Tetragonal LiCd2OH3 from first principles

LiCd2OH3 was derived from LiMg2OH3 (P4/mmm; itself a randomly generated crystal) by replacing Mg by Cd.

Method
VASP relaxed the cell in PBEsol, with PBE PAW potentials (H, Li_sv, O, Cd), a 520 eV cutoff, Gaussian smearing of 0.1 eV. A copy was also relaxed with the machine-learned potential CHGNet 0.3.0.

Computing times, on virtual CPUs of a shared server
Method | k-points | One run
PBEsol (VASP) | 9×9×9 | 2.7 min on 1 CPU
r2SCAN (VASP) | 9×9×9 | 11 min on 1 CPU
CHGNet 0.3.0 | n/a | under 1 s on 1 CPU
One run is the wall time to compute the 7-atom cell from scratch, at fixed geometry with those k-points, plus any analysis of its bands, orbitals and charges, which differs between methods.

A machine-learned potential finds that this structure, once disturbed, distorts and gains at least 47 meV per atom. The density of states is a broadened average over interpolated bands, and can be 20% or more from the value at the Fermi level itself.

Structure
data_LiCd2OH3
_symmetry_space_group_name_H-M 'P4/mmm'
_symmetry_Int_Tables_number 123
_cell_length_a 4.63
_cell_length_b 4.63
_cell_length_c 3.826
_cell_angle_alpha 90
_cell_angle_beta 90
_cell_angle_gamma 90
loop_
_atom_site_label
_atom_site_fract_x
_atom_site_fract_y
_atom_site_fract_z
H1 0 0 0
H2 0 0.5 0.5
Li1 0.5 0.5 0.5
O1 0.5 0.5 0
Cd1 0 0.5 0

Stability
At 0 K, CHGNet 0.3.0 finds it unstable, with imaginary vibration at the zone centre (down to 279i cm⁻¹).

Properties
Method | Formation energy (eV/atom) | Volume per atom (Å³) | Bulk modulus (GPa) | Density of states at E_F (states/eV per atom)
PBEsol | −0.326 | 11.72 | n/a | 0.04
CHGNet 0.3.0 | n/a | 12.45 | 63 | n/a

It has no band gap in PBEsol.